Relaxed structures: Zn(0001) on N-ended Ta2N(11−21) (ε-Fe2N structure)

The metal film is strained to fit the substrate, and the learned potential PET-MAD placed it. DFT then relaxed the substrate's upper half and the film's two nearest planes, with the rest of the film rigid.

The interface (12 N, 24 Ta and 32 Zn atoms), relaxed in r2SCAN+rVV10:
68
Lattice="7.2167 0 0 1.4244 7.0747 0 0 0 27.6381" pbc="T T F"
N 1.862 1.575 5.519
N 7.181 3.943 5.5
Ta 6.937 1.785 5.663
Ta 5.106 4.09 5.675
Ta 3.019 6.564 5.657
Ta 3.993 1.327 5.938
Ta 2.045 3.654 5.948
Ta 7.42 6.055 5.875
N 3.555 4.91 6.831
Ta 1.729 1.429 7.822
Ta 5.095 6.152 7.803
Ta 7.042 3.779 7.852
N 7.208 5.921 7.96
Ta 5.968 0.986 8.215
Ta 4.059 3.332 8.212
Ta 2.098 5.686 8.199
N 7.47 2.177 9.187
N 3.608 6.893 9.187
Ta 7.052 5.769 10.134
Ta 3.659 1.089 10.186
Ta 1.716 3.394 10.184
N 3.828 3.188 10.444
Ta 0.676 0.545 10.511
Ta 4.081 5.294 10.515
Ta 5.964 2.908 10.572
N 5.635 6.574 11.489
Ta 5.682 0.675 12.466
N 0.583 0.409 12.628
Ta 3.667 3.038 12.633
N 3.772 5.156 12.601
Ta 0.81 2.504 12.748
Ta 1.712 5.403 12.685
Ta 2.66 0.167 12.831
Ta 5.917 4.879 12.803
N 4.218 1.365 13.693
N 7.562 4.207 13.744
Zn 0.796 0.071 15.148
Zn 2.662 1.893 15.162
Zn 5.482 1.104 15.327
Zn 4.957 3.688 15.27
Zn 2.562 4.504 15.274
Zn 7.314 5.631 15.267
Zn 4.739 6.236 15.331
Zn 7.418 2.763 15.437
Zn 3.833 0.747 17.437
Zn 1.298 1.56 17.535
Zn 5.916 2.529 17.495
Zn 3.397 3.343 17.499
Zn 0.918 4.266 17.462
Zn 5.656 5.165 17.511
Zn 3.126 5.985 17.501
Zn 7.832 6.941 17.522
Zn 0.699 0.139 19.708
Zn 5.388 1.023 19.708
Zn 2.86 1.907 19.708
Zn 7.548 2.792 19.708
Zn 5.02 3.676 19.708
Zn 2.492 4.56 19.708
Zn 7.18 5.445 19.708
Zn 4.652 6.329 19.708
Zn 3.825 0.728 22.078
Zn 1.297 1.613 22.078
Zn 5.985 2.497 22.078
Zn 3.457 3.381 22.078
Zn 0.929 4.266 22.078
Zn 5.617 5.15 22.078
Zn 3.089 6.034 22.078
Zn 7.778 6.919 22.078

The substrate's slab alone (12 N and 24 Ta atoms), relaxed in r2SCAN+rVV10:
36
Lattice="7.2167 0 0 1.4244 7.0747 0 0 0 27.6381" pbc="T T F"
N 1.862 1.575 5.519
N 7.181 3.943 5.5
Ta 6.937 1.785 5.663
Ta 5.106 4.09 5.675
Ta 3.019 6.564 5.657
Ta 3.993 1.327 5.938
Ta 2.045 3.654 5.948
Ta 7.42 6.055 5.875
N 3.555 4.91 6.831
Ta 1.729 1.429 7.822
Ta 5.095 6.152 7.803
Ta 7.042 3.779 7.852
N 7.208 5.921 7.96
Ta 5.968 0.986 8.215
Ta 4.059 3.332 8.212
Ta 2.098 5.686 8.199
N 7.47 2.177 9.187
N 3.608 6.893 9.187
Ta 3.658 1.079 10.135
Ta 7.063 5.779 10.135
Ta 1.72 3.397 10.176
N 3.84 3.192 10.396
Ta 0.678 0.546 10.533
Ta 4.054 5.289 10.523
Ta 5.979 2.891 10.59
N 5.6 6.584 11.441
Ta 5.637 0.681 12.46
Ta 3.674 2.985 12.519
Ta 1.761 5.394 12.585
Ta 0.781 2.565 12.672
Ta 6.019 4.878 12.656
Ta 2.652 0.197 12.768
N 0.534 0.436 12.829
N 3.858 5.105 12.854
N 4.121 1.351 13.6
N 7.648 4.281 13.601

The strained film alone (32 Zn atoms), relaxed in r2SCAN+rVV10:
32
Lattice="7.2167 0 0 1.4244 7.0747 0 0 0 27.6381" pbc="T T F"
Zn 6.331 0.869 16.004
Zn 3.803 1.753 16.004
Zn 1.275 2.638 16.004
Zn 5.963 3.522 16.004
Zn 3.435 4.406 16.004
Zn 8.123 5.291 16.004
Zn 5.595 6.175 16.004
Zn 3.067 7.059 16.004
Zn 4.772 0.573 18.322
Zn 2.243 1.458 18.322
Zn 6.932 2.342 18.322
Zn 4.404 3.226 18.322
Zn 1.875 4.111 18.322
Zn 6.564 4.995 18.322
Zn 4.036 5.879 18.322
Zn 1.508 6.764 18.322
Zn 6.342 0.857 20.584
Zn 3.814 1.741 20.584
Zn 1.286 2.625 20.584
Zn 5.974 3.51 20.584
Zn 3.446 4.394 20.584
Zn 8.135 5.278 20.584
Zn 5.606 6.163 20.584
Zn 3.078 7.047 20.584
Zn 4.779 0.562 22.954
Zn 2.251 1.446 22.954
Zn 6.94 2.331 22.954
Zn 4.412 3.215 22.954
Zn 1.883 4.099 22.954
Zn 6.572 4.984 22.954
Zn 4.044 5.868 22.954
Zn 1.515 6.752 22.954
